Relaxed structures from a DFT study of an adatom of Hf on free-standing monolayer 2H-WS2

They can include metastable forms and reference structures, such as a clean host or a free molecule. Learned potentials proposed many of the starting structures, and made any amorphous part.

A slab (HfS72W36, charge +2, net moment 2 μB), relaxed in r2SCAN+rVV10:
109
Lattice="19.0199 0 0 -9.5099 16.4717 0 0 0 19" pbc="T T F"
S 6.34 1.833 7.143
S 9.51 1.832 7.135
S 12.681 1.833 7.143
S 4.758 4.573 7.143
S 7.926 4.576 7.135
S 11.095 4.575 7.134
S 14.263 4.573 7.143
S -3.172 7.319 7.137
S 0.001 7.315 7.141
S 3.173 7.319 7.137
S 6.343 7.319 7.135
S 9.51 7.32 7.135
S 12.678 7.319 7.135
S -4.757 10.064 7.137
S -1.586 10.065 7.134
S 1.587 10.065 7.134
S 4.758 10.064 7.137
S 7.928 10.065 7.144
S 11.093 10.065 7.144
S -3.174 12.814 7.141
S 0 12.812 7.134
S 3.175 12.813 7.141
S -1.585 15.559 7.137
S 1.586 15.559 7.137
S 0.001 1.839 7.17
S 3.175 1.833 7.152
S 15.846 1.833 7.152
S -1.588 4.574 7.151
S 1.589 4.574 7.151
S -6.342 12.808 7.151
S 6.343 12.808 7.151
S 9.51 12.805 7.152
S -7.916 15.551 7.17
S -4.754 15.56 7.151
S 4.755 15.56 7.151
S 7.917 15.552 7.17
W 0 -0.001 8.706
W 3.189 0.014 8.727
W 6.348 0.003 8.708
W 9.51 0.003 8.7
W 12.673 0.003 8.708
W 15.832 0.014 8.726
W 4.763 2.749 8.716
W 7.929 2.748 8.702
W 11.092 2.748 8.702
W 14.258 2.749 8.716
W 1.607 2.754 8.727
W 17.414 2.754 8.727
W 0 5.49 8.713
W 3.177 5.495 8.708
W 6.345 5.491 8.702
W 9.51 5.49 8.699
W 12.676 5.491 8.702
W 15.844 5.495 8.708
W -1.586 8.236 8.7
W 1.587 8.236 8.7
W 4.758 8.234 8.7
W 7.927 8.231 8.702
W 11.094 8.231 8.702
W 14.263 8.234 8.7
W -3.17 10.979 8.7
W 0 10.981 8.697
W 3.171 10.979 8.7
W 6.339 10.972 8.708
W 9.51 10.972 8.716
W 12.682 10.972 8.708
W -4.754 13.726 8.712
W -1.583 13.727 8.7
W 1.584 13.727 8.7
W 4.755 13.726 8.712
W 7.929 13.703 8.727
W 11.092 13.703 8.727
S 3.189 1.841 10.29
S 6.355 1.833 10.272
S 9.51 1.832 10.265
S 12.666 1.833 10.272
S 15.831 1.841 10.29
S 0 1.861 10.283
S -1.595 4.597 10.278
S 1.596 4.597 10.278
S 4.766 4.586 10.272
S 7.929 4.577 10.265
S 11.091 4.577 10.265
S 14.255 4.586 10.272
S -3.172 7.328 10.266
S 0 7.328 10.267
S 3.173 7.328 10.266
S 6.342 7.319 10.265
S 9.51 7.316 10.265
S 12.679 7.319 10.265
S -4.749 10.059 10.266
S -1.583 10.066 10.262
S 1.584 10.066 10.262
S 4.75 10.059 10.266
S 7.921 10.052 10.272
S 11.1 10.052 10.272
S -6.325 12.791 10.278
S -3.163 12.807 10.267
S 0 12.809 10.262
S 3.164 12.807 10.267
S 6.326 12.791 10.278
S 9.51 12.789 10.29
S -7.897 15.54 10.283
S 7.898 15.54 10.283
S -4.73 15.554 10.278
S -1.577 15.555 10.266
S 1.578 15.555 10.266
S 4.731 15.554 10.278
Hf 0.001 -0.001 11.866

A slab (HfS72W36, charge +2), relaxed in r2SCAN+rVV10:
109
Lattice="19.0199 0 0 -9.5099 16.4717 0 0 0 19" pbc="T T F"
S 15.835 1.838 7.145
S 0.008 1.824 7.207
S 3.167 1.837 7.195
S 6.334 1.837 7.176
S 9.505 1.833 7.159
S 12.675 1.832 7.157
S -1.581 4.576 7.171
S 1.588 4.568 7.196
S 4.753 4.574 7.185
S 7.919 4.578 7.167
S 11.088 4.578 7.155
S 14.26 4.577 7.156
S -3.169 7.321 7.157
S 0.005 7.312 7.174
S 3.172 7.316 7.18
S 6.338 7.32 7.175
S 9.504 7.322 7.166
S 12.674 7.322 7.157
S -4.758 10.063 7.16
S -1.583 10.064 7.161
S 1.59 10.062 7.17
S 4.76 10.066 7.18
S 7.924 10.068 7.184
S 11.086 10.066 7.174
S -6.349 12.806 7.179
S -3.174 12.813 7.165
S 0.002 12.81 7.162
S 3.179 12.811 7.175
S 6.348 12.812 7.196
S 9.502 12.81 7.195
S -7.914 15.549 7.208
S -4.754 15.566 7.179
S -1.584 15.559 7.162
S 1.584 15.555 7.158
S 4.756 15.551 7.171
S 7.934 15.552 7.207
W 6.352 0.004 8.736
W 9.512 0.002 8.723
W 12.672 0.004 8.722
W 15.844 0.043 8.726
W 7.927 2.749 8.731
W 11.091 2.749 8.72
W 14.257 2.749 8.726
W 17.394 2.728 8.726
W 0.002 5.486 8.745
W 6.343 5.491 8.74
W 9.509 5.49 8.727
W 12.674 5.491 8.719
W 15.842 5.495 8.722
W -1.587 8.234 8.727
W 1.585 8.235 8.738
W 4.756 8.234 8.742
W 7.925 8.232 8.74
W 11.092 8.231 8.73
W 14.263 8.232 8.722
W -3.17 10.978 8.724
W 0 10.98 8.727
W 3.17 10.98 8.738
W 12.682 10.968 8.735
W -4.755 13.725 8.737
W -1.583 13.727 8.725
W 1.585 13.728 8.727
W 4.759 13.726 8.745
W 3.195 0.015 8.759
W 1.595 2.749 8.777
W 4.76 2.749 8.756
W 3.174 5.492 8.752
W 6.34 10.976 8.752
W 9.508 10.973 8.754
W 7.926 13.715 8.779
W 11.093 13.696 8.759
W -9.504 16.468 8.753
S 3.185 1.839 10.331
S 6.358 1.831 10.304
S 9.514 1.831 10.288
S 12.668 1.834 10.285
S 15.828 1.842 10.307
S -1.606 4.576 10.288
S 1.587 4.595 10.324
S 4.765 4.584 10.314
S 7.932 4.576 10.298
S 11.094 4.575 10.287
S 14.255 4.583 10.285
S -3.174 7.321 10.288
S -0.007 7.325 10.299
S 3.169 7.328 10.308
S 6.342 7.319 10.305
S 9.513 7.313 10.297
S 12.681 7.315 10.287
S 11.102 10.049 10.303
S -4.747 10.054 10.29
S -1.586 10.065 10.289
S 1.58 10.068 10.299
S 4.748 10.062 10.308
S 7.922 10.051 10.312
S -6.318 12.782 10.305
S -3.163 12.806 10.29
S -0.001 12.811 10.289
S 3.163 12.814 10.299
S 6.323 12.798 10.324
S 9.509 12.79 10.331
S -7.856 15.516 10.321
S -4.72 15.551 10.305
S -1.572 15.554 10.291
S 1.583 15.559 10.289
S 4.744 15.573 10.288
S -0.034 1.842 10.358
S 7.897 15.58 10.359
Hf -9.491 16.461 11.855

A slab (HfS72W36, charge +2, net moment 2 μB), relaxed in r2SCAN+rVV10:
109
Lattice="19.0199 0 0 -9.5099 16.4717 0 0 0 19" pbc="T T F"
S 3.165 1.824 7.334
S 6.338 1.826 7.293
S 9.513 1.826 7.293
S 12.686 1.824 7.334
S 1.578 4.573 7.334
S 4.752 4.573 7.291
S 7.926 4.573 7.277
S 11.099 4.573 7.291
S 14.273 4.573 7.334
S -3.165 7.303 7.322
S -0.004 7.304 7.322
S 3.166 7.32 7.293
S 6.339 7.321 7.277
S 9.512 7.321 7.277
S 12.685 7.32 7.293
S -4.754 10.066 7.3
S -1.584 10.06 7.304
S 1.585 10.066 7.3
S 4.754 10.069 7.293
S 7.926 10.07 7.291
S 11.098 10.069 7.293
S -6.352 12.823 7.322
S -3.174 12.814 7.304
S 0.006 12.814 7.304
S 3.183 12.823 7.322
S 6.339 12.819 7.334
S 9.513 12.819 7.334
S -4.771 15.561 7.322
S -1.584 15.556 7.3
S 1.602 15.561 7.322
S -0.014 1.822 7.448
S 15.865 1.822 7.448
S -1.584 4.534 7.395
S -7.96 15.577 7.394
S 4.791 15.577 7.394
S 7.925 15.572 7.448
W 7.926 2.748 8.849
W 6.345 5.493 8.843
W 9.506 5.493 8.843
W 4.759 8.234 8.849
W 7.926 8.23 8.843
W 11.093 8.234 8.849
W 3.18 0.003 8.915
W 6.344 0.002 8.867
W 9.507 0.002 8.867
W 12.671 0.003 8.915
W 1.64 2.776 8.924
W 4.772 2.751 8.869
W 11.079 2.751 8.869
W 14.212 2.776 8.924
W 0.008 5.497 8.914
W 3.184 5.501 8.869
W 12.667 5.501 8.869
W 15.843 5.497 8.915
W -1.584 8.237 8.879
W 1.589 8.238 8.867
W 14.262 8.237 8.867
W -3.17 10.981 8.865
W 0.001 10.981 8.865
W 3.171 10.977 8.867
W 6.338 10.963 8.869
W 9.514 10.964 8.869
W 12.68 10.977 8.867
W -4.753 13.725 8.879
W -1.584 13.726 8.865
W 1.584 13.725 8.879
W 4.753 13.716 8.914
W 7.926 13.663 8.924
W 11.098 13.716 8.914
W 0.001 -0.001 9.012
W 15.85 -0.001 9.012
W -1.584 2.746 9.013
S 6.359 1.836 10.425
S 9.492 1.836 10.425
S 4.78 4.589 10.424
S 7.926 4.581 10.409
S 11.072 4.589 10.424
S -3.178 7.347 10.449
S 0.009 7.347 10.449
S 3.185 7.334 10.425
S 6.346 7.317 10.409
S 9.506 7.317 10.408
S 12.666 7.334 10.425
S 4.751 10.047 10.425
S 7.926 10.038 10.424
S 11.1 10.047 10.425
S -4.754 10.066 10.429
S -1.584 10.073 10.432
S 1.585 10.066 10.429
S -6.321 12.79 10.449
S -3.163 12.807 10.432
S -0.006 12.807 10.432
S 3.152 12.79 10.449
S -4.727 15.55 10.449
S -1.584 15.556 10.429
S 1.559 15.55 10.449
S 3.238 1.841 10.469
S 12.614 1.841 10.469
S -1.584 4.633 10.507
S 1.629 4.627 10.469
S 14.222 4.627 10.469
S 6.317 12.747 10.469
S 9.534 12.747 10.469
S -7.875 15.528 10.507
S 4.706 15.527 10.507
S 0.167 1.926 10.595
S 15.684 1.926 10.597
S 7.926 15.367 10.592
Hf 17.435 0.916 11.723

A slab (HfS72W36, charge +2, net moment 4 μB), relaxed in r2SCAN+rVV10:
109
Lattice="19.0199 0 0 -9.5099 16.4717 0 0 0 19" pbc="T T F"
S 0.001 1.822 7.107
S 3.171 1.828 7.078
S 6.335 1.83 7.066
S 9.511 1.833 7.06
S 12.685 1.83 7.066
S 15.85 1.828 7.079
S -1.583 4.565 7.076
S 1.584 4.565 7.076
S 4.755 4.574 7.067
S 7.927 4.573 7.059
S 11.094 4.574 7.059
S 14.266 4.574 7.067
S -3.172 7.316 7.063
S 0.001 7.314 7.069
S 3.173 7.316 7.063
S 6.339 7.319 7.06
S 9.511 7.323 7.058
S 12.682 7.319 7.06
S -4.757 10.069 7.063
S -1.584 10.063 7.063
S 1.585 10.063 7.062
S 4.758 10.069 7.063
S 7.93 10.066 7.066
S 11.091 10.067 7.066
S -6.346 12.814 7.078
S -3.179 12.814 7.068
S 0.001 12.816 7.062
S 3.18 12.814 7.068
S 6.347 12.814 7.078
S 9.51 12.814 7.077
S -7.934 15.56 7.106
S -4.761 15.563 7.077
S -1.585 15.557 7.064
S 1.586 15.557 7.064
S 4.763 15.563 7.077
S 7.935 15.56 7.106
W 6.348 0.001 8.632
W 9.51 0.008 8.625
W 12.673 0.001 8.632
W 7.922 2.743 8.625
W 11.099 2.744 8.625
W 4.761 2.752 8.638
W 14.259 2.752 8.638
W -3.169 5.489 8.633
W 0 5.489 8.639
W 3.17 5.489 8.633
W 6.348 5.488 8.625
W 9.51 5.497 8.622
W 12.673 5.488 8.625
W -4.756 8.241 8.626
W -1.592 8.231 8.627
W 1.593 8.231 8.627
W 4.757 8.241 8.625
W 7.921 8.23 8.625
W 11.1 8.23 8.625
W -3.166 10.978 8.627
W 0 10.988 8.624
W 3.167 10.977 8.627
W 6.345 10.973 8.632
W 9.51 10.979 8.637
W 12.676 10.973 8.632
W -4.758 13.733 8.639
W -1.591 13.724 8.627
W 1.592 13.724 8.627
W 4.759 13.734 8.639
W 0 0 8.672
W 3.177 0.013 8.652
W 15.844 0.013 8.652
W 1.606 2.744 8.652
W 17.415 2.744 8.652
W 7.933 13.71 8.652
W 11.088 13.71 8.652
S 3.19 1.839 10.221
S 6.348 1.833 10.197
S 9.511 1.834 10.189
S 12.672 1.832 10.197
S 15.831 1.839 10.22
S 0.001 1.863 10.242
S -1.591 4.588 10.206
S 1.592 4.588 10.206
S 4.763 4.584 10.196
S 7.93 4.575 10.188
S 11.09 4.576 10.188
S 14.258 4.584 10.196
S -3.174 7.323 10.192
S 0.001 7.326 10.192
S 3.175 7.323 10.192
S 6.34 7.319 10.189
S 9.511 7.32 10.188
S 12.681 7.318 10.189
S -4.752 10.064 10.192
S -1.582 10.065 10.188
S 1.583 10.065 10.188
S 4.753 10.064 10.192
S 7.926 10.054 10.196
S 11.095 10.054 10.196
S -6.33 12.796 10.204
S -3.169 12.808 10.193
S 0.001 12.813 10.189
S 3.17 12.808 10.193
S 6.331 12.796 10.204
S 9.51 12.792 10.222
S -7.897 15.539 10.244
S 7.898 15.539 10.244
S -4.738 15.559 10.206
S -1.578 15.555 10.191
S 1.579 15.555 10.191
S 4.739 15.559 10.205
Hf 0 0.002 11.942

A slab (HfS72W36, net moment 4 μB), relaxed in r2SCAN+rVV10:
109
Lattice="19.0199 0 0 -9.5099 16.4717 0 0 0 19" pbc="T T F"
S 0.003 1.814 7.14
S 3.179 1.836 7.099
S 6.345 1.833 7.101
S 9.513 1.831 7.102
S 12.683 1.831 7.108
S 15.849 1.83 7.115
S -1.586 4.563 7.121
S 1.587 4.571 7.11
S 4.759 4.579 7.103
S 7.929 4.579 7.102
S 11.098 4.578 7.106
S 14.267 4.574 7.113
S -3.17 7.318 7.112
S -0.002 7.311 7.114
S 3.169 7.32 7.107
S 6.342 7.325 7.106
S 9.512 7.326 7.108
S 12.68 7.323 7.11
S -4.757 10.066 7.112
S -1.588 10.062 7.11
S 1.583 10.063 7.108
S 4.754 10.066 7.109
S 7.928 10.072 7.114
S 11.093 10.072 7.116
S -6.348 12.815 7.121
S -3.176 12.811 7.112
S -0.002 12.808 7.107
S 3.17 12.81 7.111
S 6.338 12.811 7.116
S 9.509 12.816 7.123
S -7.927 15.564 7.135
S -4.751 15.557 7.105
S -1.584 15.555 7.103
S 1.584 15.555 7.105
S 4.75 15.554 7.11
S 7.918 15.555 7.136
W 3.191 0.023 8.665
W 6.345 0.003 8.666
W 9.509 0 8.666
W 12.674 -0.001 8.671
W 15.829 0.002 8.682
W 1.615 2.741 8.669
W 4.764 2.75 8.667
W 7.929 2.748 8.664
W 11.094 2.746 8.668
W 14.261 2.745 8.678
W 17.42 2.732 8.686
W -3.172 5.49 8.677
W 0.002 5.481 8.679
W 3.174 5.491 8.669
W 6.344 5.493 8.666
W 9.512 5.493 8.667
W 12.679 5.492 8.672
W -4.755 8.235 8.675
W -1.586 8.233 8.675
W 1.584 8.233 8.672
W 4.754 8.235 8.67
W 7.926 8.237 8.671
W 11.095 8.237 8.674
W -6.338 10.979 8.678
W -3.171 10.98 8.674
W -0.002 10.978 8.671
W 3.167 10.978 8.671
W 6.335 10.978 8.676
W 9.508 10.983 8.683
W -4.758 13.731 8.677
W -1.586 13.726 8.669
W 1.581 13.725 8.669
W 4.752 13.726 8.678
W 7.914 13.718 8.693
W 11.087 13.725 8.693
W 9.498 16.449 8.688
S 3.191 1.838 10.243
S 6.349 1.834 10.229
S 9.51 1.831 10.228
S 12.672 1.83 10.235
S -1.59 4.575 10.242
S 1.596 4.574 10.237
S 4.763 4.579 10.23
S 7.928 4.577 10.228
S 11.093 4.576 10.232
S 14.26 4.577 10.238
S -3.17 7.321 10.239
S 0.001 7.316 10.236
S 3.171 7.32 10.234
S 6.341 7.32 10.232
S 9.51 7.32 10.233
S 12.679 7.32 10.236
S -4.752 10.064 10.24
S -1.585 10.065 10.236
S 1.582 10.063 10.234
S 4.749 10.061 10.235
S 7.921 10.062 10.24
S 11.096 10.063 10.241
S -6.335 12.806 10.244
S -3.169 12.813 10.235
S -0.003 12.81 10.233
S 3.163 12.808 10.235
S 6.324 12.797 10.248
S -4.743 15.564 10.236
S -1.583 15.558 10.23
S 1.578 15.555 10.232
S 4.733 15.554 10.245
S 0.011 1.838 10.282
S 15.835 1.828 10.254
S 9.504 12.807 10.259
S 7.845 15.519 10.333
S -7.885 15.555 10.296
Hf 9.473 16.411 11.901

A slab (HfS72W36, net moment 2 μB), relaxed in r2SCAN+rVV10:
109
Lattice="19.0199 0 0 -9.5099 16.4717 0 0 0 19" pbc="T T F"
S 3.176 1.833 7.334
S 6.354 1.833 7.324
S 9.535 1.837 7.349
S 1.577 4.593 7.349
S 4.765 4.586 7.324
S 7.947 4.588 7.34
S 3.17 7.335 7.332
S 6.359 7.338 7.349
S 1.582 10.069 7.349
S 0.002 12.806 7.349
S -4.744 15.54 7.348
S -1.572 15.549 7.331
S 12.714 1.837 7.416
S -0.038 1.88 7.413
S 14.275 4.549 7.432
S -1.609 4.551 7.426
S 11.116 4.58 7.383
S -3.183 7.306 7.398
S -0.017 7.314 7.363
S 9.525 7.336 7.383
S 12.68 7.32 7.403
S -4.774 10.061 7.398
S -1.599 10.057 7.363
S 4.764 10.081 7.366
S 7.949 10.091 7.417
S 11.077 10.087 7.433
S -6.372 12.802 7.425
S -3.184 12.799 7.363
S 3.191 12.823 7.389
S -7.9 15.498 7.412
S 1.603 15.556 7.365
S 15.861 1.764 7.532
S 6.377 12.848 7.497
S 9.459 12.852 7.532
S 4.806 15.569 7.497
S 7.965 15.579 7.699
W 3.212 0.01 8.915
W 6.361 0.002 8.891
W 9.506 -0.001 8.906
W 7.933 2.75 8.895
W 11.095 2.749 8.944
W 1.615 2.776 8.916
W 4.772 2.754 8.888
W 0.003 5.498 8.941
W 3.183 5.507 8.892
W 6.348 5.494 8.896
W 9.515 5.493 8.929
W -1.588 8.237 8.937
W 1.583 8.236 8.907
W 4.753 8.232 8.907
W 7.928 8.233 8.944
W -3.17 10.978 8.937
W -0.006 10.977 8.914
W 3.158 10.973 8.928
W -4.746 13.725 8.941
W -1.585 13.724 8.907
W 1.573 13.719 8.927
W 12.647 0.002 8.971
W 0.19 0.109 8.995
W 14.263 2.742 9.027
W -1.595 2.768 9.036
W -3.173 5.496 8.985
W 12.68 5.491 8.968
W -4.756 8.235 8.963
W 11.096 8.235 8.969
W -6.336 10.975 8.985
W 6.326 10.951 8.972
W 9.507 10.98 9.028
W -7.91 13.705 9.035
W 4.723 13.707 9.021
W 7.887 13.697 9.17
W 6.296 16.452 9.17
S 6.351 1.836 10.45
S 9.491 1.827 10.475
S 12.636 1.832 10.544
S 3.215 1.856 10.473
S 1.625 4.608 10.476
S 4.767 4.581 10.451
S 7.917 4.57 10.468
S 11.078 4.575 10.51
S -3.162 7.34 10.525
S 0.013 7.333 10.49
S 3.172 7.32 10.465
S 6.328 7.304 10.476
S 9.502 7.305 10.51
S 12.68 7.32 10.53
S 4.72 10.025 10.496
S 7.906 10.026 10.545
S -4.734 10.063 10.525
S -1.577 10.07 10.493
S 1.571 10.054 10.478
S -3.152 12.816 10.49
S -0.017 12.805 10.477
S 3.108 12.775 10.522
S 1.532 15.546 10.496
S -4.706 15.575 10.476
S -1.584 15.557 10.464
S 15.836 1.866 10.644
S 0.058 1.977 10.604
S -1.571 4.63 10.553
S 14.254 4.597 10.557
S 11.109 10.044 10.557
S 6.239 12.679 10.597
S -6.285 12.795 10.552
S 9.535 12.781 10.644
S -7.768 15.532 10.603
S 4.591 15.533 10.596
S 7.284 15.187 11.156
Hf 9.214 16.3 11.676

A slab (HfS72W36), relaxed in r2SCAN+rVV10:
109
Lattice="19.0199 0 0 -9.5099 16.4717 0 0 0 19" pbc="T T F"
S 6.368 1.838 7.326
S 3.209 1.852 7.298
S 4.777 4.595 7.326
S 7.955 4.592 7.35
S 3.171 7.335 7.339
S -1.571 15.549 7.339
S -0.03 1.849 7.437
S 9.542 1.838 7.361
S 12.719 1.836 7.435
S -1.605 4.539 7.445
S 14.278 4.544 7.449
S 1.578 4.585 7.351
S 11.12 4.581 7.398
S -3.182 7.303 7.413
S -0.017 7.308 7.375
S 6.363 7.344 7.362
S 9.527 7.339 7.398
S 12.681 7.321 7.418
S -4.776 10.064 7.413
S -1.601 10.056 7.378
S 1.58 10.067 7.363
S 4.763 10.081 7.382
S 7.95 10.096 7.436
S -6.381 12.811 7.445
S -3.188 12.801 7.375
S -0.001 12.805 7.363
S 3.187 12.82 7.405
S -7.922 15.521 7.438
S -4.749 15.544 7.35
S 1.602 15.555 7.381
S 11.074 10.092 7.45
S 6.376 12.849 7.524
S 4.805 15.567 7.523
S 15.866 1.755 7.556
S 9.454 12.862 7.558
S 7.947 15.568 7.717
W 6.361 0.007 8.891
W 9.503 0 8.918
W 3.201 0.079 8.879
W 1.669 2.73 8.879
W 4.781 2.759 8.887
W 7.939 2.754 8.904
W 0.003 5.488 8.95
W 3.187 5.504 8.891
W 6.355 5.497 8.904
W 9.518 5.495 8.944
W 1.584 8.231 8.918
W 4.752 8.228 8.919
W -0.009 10.975 8.928
W 3.154 10.97 8.943
W -4.754 13.729 8.949
W -1.589 13.727 8.918
W 1.568 13.717 8.943
W 12.642 0.002 8.99
W 0.141 0.081 9.047
W 11.098 2.749 8.959
W 14.267 2.738 9.046
W -3.171 5.491 8.999
W 12.682 5.491 8.984
W -4.755 8.235 8.977
W -1.585 8.234 8.951
W 7.93 8.235 8.96
W 11.097 8.237 8.984
W 6.324 10.947 8.991
W -6.339 10.979 9
W -3.171 10.981 8.951
W 9.505 10.986 9.048
W 4.714 13.702 9.042
W -1.587 2.752 9.061
W -7.918 13.72 9.061
W 7.876 13.703 9.208
W 6.294 16.44 9.207
S 6.354 1.838 10.453
S 9.491 1.828 10.488
S 3.227 1.862 10.489
S 1.635 4.567 10.457
S 4.77 4.583 10.453
S 7.919 4.572 10.48
S 11.08 4.576 10.525
S -3.159 7.338 10.538
S 0.017 7.324 10.5
S 3.17 7.308 10.474
S 6.329 7.304 10.488
S 9.503 7.306 10.525
S 12.683 7.321 10.545
S 1.568 10.048 10.491
S 4.715 10.018 10.512
S -4.734 10.065 10.538
S -1.579 10.068 10.507
S -3.158 12.824 10.5
S -0.023 12.804 10.491
S 3.099 12.77 10.541
S 1.524 15.545 10.511
S -4.735 15.602 10.457
S -1.595 15.562 10.473
S 12.637 1.832 10.563
S -1.566 4.627 10.564
S 14.256 4.597 10.573
S 7.906 10.027 10.564
S 11.11 10.047 10.573
S 6.224 12.67 10.62
S -6.285 12.801 10.564
S 4.574 15.526 10.619
S 15.843 1.864 10.668
S 0.05 1.955 10.657
S 9.537 12.788 10.669
S -7.788 15.537 10.656
S 7.264 15.178 11.166
Hf 9.208 16.295 11.702

A slab (HfS72W36, charge +1, net moment 3 μB), relaxed in r2SCAN+rVV10:
109
Lattice="19.0199 0 0 -9.5099 16.4717 0 0 0 19" pbc="T T F"
S 0 1.827 7.104
S 3.172 1.831 7.082
S 6.34 1.831 7.075
S 9.51 1.831 7.07
S 12.681 1.831 7.076
S 15.848 1.831 7.082
S -1.587 4.572 7.083
S 1.587 4.572 7.083
S 4.756 4.574 7.075
S 7.926 4.575 7.069
S 11.095 4.575 7.069
S 14.264 4.574 7.076
S -3.17 7.319 7.073
S 0 7.315 7.077
S 3.171 7.319 7.073
S 6.341 7.32 7.07
S 9.51 7.32 7.069
S 12.68 7.32 7.07
S -4.756 10.066 7.073
S -1.585 10.065 7.072
S 1.586 10.065 7.072
S 4.757 10.066 7.073
S 7.927 10.065 7.075
S 11.094 10.065 7.075
S -6.343 12.811 7.083
S -3.174 12.813 7.077
S 0 12.812 7.072
S 3.175 12.814 7.077
S 6.344 12.811 7.083
S 9.51 12.809 7.082
S -7.927 15.558 7.103
S -4.756 15.56 7.083
S -1.585 15.557 7.073
S 1.586 15.557 7.073
S 4.757 15.56 7.083
S 7.927 15.557 7.104
W 6.345 0.002 8.64
W 9.51 0.001 8.635
W 12.675 0.002 8.641
W 4.761 2.748 8.644
W 7.927 2.747 8.635
W 11.093 2.747 8.635
W 14.259 2.748 8.644
W 0 5.487 8.645
W 3.175 5.493 8.64
W 6.343 5.491 8.635
W 9.51 5.49 8.632
W 12.677 5.491 8.635
W 15.845 5.493 8.64
W -4.756 8.235 8.635
W -1.586 8.235 8.636
W 1.586 8.235 8.636
W 4.757 8.235 8.635
W 7.926 8.233 8.635
W 11.095 8.233 8.635
W -3.17 10.98 8.636
W 0 10.981 8.635
W 3.171 10.98 8.636
W 6.34 10.975 8.64
W 9.51 10.974 8.644
W 12.68 10.975 8.64
W -4.757 13.727 8.645
W -1.584 13.727 8.636
W 1.585 13.727 8.636
W 4.758 13.727 8.645
W 0 0 8.66
W 3.182 0.013 8.653
W 15.839 0.013 8.654
W 1.603 2.748 8.653
W 17.418 2.748 8.654
W 7.932 13.709 8.653
W 11.089 13.709 8.653
S 3.187 1.839 10.221
S 6.35 1.833 10.203
S 9.51 1.832 10.198
S 12.671 1.833 10.204
S 15.834 1.839 10.222
S 0.001 1.86 10.231
S -1.593 4.588 10.21
S 1.594 4.588 10.209
S 4.763 4.581 10.203
S 7.928 4.577 10.197
S 11.092 4.577 10.198
S 14.257 4.581 10.203
S -3.172 7.324 10.2
S 0 7.324 10.201
S 3.173 7.324 10.2
S 6.342 7.319 10.198
S 9.51 7.317 10.197
S 12.679 7.32 10.198
S -4.752 10.062 10.2
S -1.584 10.066 10.198
S 1.585 10.066 10.198
S 4.753 10.061 10.2
S 7.924 10.056 10.203
S 11.097 10.056 10.203
S -6.332 12.797 10.21
S -3.167 12.809 10.201
S 0 12.81 10.198
S 3.167 12.809 10.201
S 6.333 12.797 10.21
S 9.51 12.792 10.221
S -7.898 15.541 10.231
S 7.899 15.541 10.231
S -4.739 15.557 10.209
S -1.58 15.556 10.2
S 1.581 15.556 10.201
S 4.74 15.556 10.21
Hf 0 -0.001 11.931

A slab (HfS72W36, charge +1, net moment 1 μB), relaxed in r2SCAN+rVV10:
109
Lattice="19.0199 0 0 -9.5099 16.4717 0 0 0 19" pbc="T T F"
S 0.001 1.826 7.105
S 3.171 1.831 7.082
S 6.34 1.831 7.072
S 9.511 1.831 7.066
S 12.682 1.832 7.071
S 15.851 1.832 7.08
S -1.586 4.572 7.082
S 1.587 4.571 7.083
S 4.756 4.574 7.073
S 7.925 4.575 7.066
S 11.095 4.576 7.066
S 14.265 4.575 7.072
S -3.171 7.32 7.071
S 0 7.315 7.075
S 3.17 7.319 7.072
S 6.34 7.32 7.069
S 9.509 7.32 7.067
S 12.679 7.321 7.068
S -4.758 10.067 7.072
S -1.586 10.066 7.07
S 1.586 10.066 7.07
S 4.757 10.066 7.072
S 7.927 10.065 7.075
S 11.092 10.065 7.075
S -6.346 12.811 7.083
S -3.176 12.814 7.075
S 0.001 12.812 7.069
S 3.177 12.814 7.074
S 6.347 12.811 7.083
S 9.51 12.809 7.085
S -7.929 15.557 7.105
S -4.758 15.56 7.081
S -1.585 15.558 7.07
S 1.587 15.558 7.069
S 4.76 15.56 7.08
S 7.931 15.557 7.105
W 6.345 0.003 8.637
W 9.511 0.002 8.631
W 12.677 0.003 8.637
W 4.762 2.748 8.642
W 7.928 2.747 8.631
W 11.094 2.747 8.631
W 14.26 2.749 8.641
W 0 5.489 8.645
W 3.175 5.493 8.639
W 6.343 5.49 8.632
W 9.51 5.49 8.629
W 12.677 5.491 8.632
W 15.845 5.494 8.638
W -1.586 8.236 8.634
W 1.586 8.236 8.635
W 4.756 8.234 8.633
W 7.925 8.232 8.633
W 11.094 8.232 8.633
W 14.263 8.235 8.633
W -3.171 10.981 8.634
W 0 10.982 8.632
W 3.171 10.981 8.634
W 6.34 10.975 8.64
W 9.509 10.973 8.645
W 12.679 10.975 8.64
W -4.758 13.728 8.644
W -1.584 13.728 8.633
W 1.586 13.728 8.633
W 4.759 13.728 8.643
W 0.001 0 8.664
W 3.182 0.013 8.652
W 15.84 0.014 8.651
W 1.602 2.747 8.655
W 17.42 2.748 8.654
W 7.931 13.71 8.657
W 11.09 13.709 8.657
S 3.189 1.84 10.221
S 6.351 1.834 10.2
S 9.511 1.832 10.194
S 12.672 1.834 10.199
S 15.833 1.84 10.219
S 0 1.861 10.237
S -1.593 4.59 10.209
S 1.593 4.589 10.209
S 4.763 4.581 10.201
S 7.928 4.576 10.194
S 11.093 4.576 10.194
S 14.257 4.582 10.2
S -3.173 7.325 10.198
S 0 7.325 10.2
S 3.172 7.325 10.199
S 6.341 7.318 10.196
S 9.51 7.316 10.196
S 12.678 7.319 10.196
S -4.753 10.062 10.199
S -1.584 10.067 10.196
S 1.584 10.067 10.196
S 4.752 10.061 10.199
S 7.923 10.054 10.203
S 11.096 10.054 10.203
S -6.331 12.796 10.21
S -3.166 12.81 10.199
S 0.001 12.811 10.195
S 3.167 12.811 10.199
S 6.331 12.797 10.21
S 9.51 12.79 10.224
S -7.896 15.541 10.235
S 7.898 15.542 10.234
S -4.738 15.557 10.208
S -1.579 15.557 10.197
S 1.582 15.557 10.197
S 4.741 15.558 10.207
Hf 0 0.004 11.934
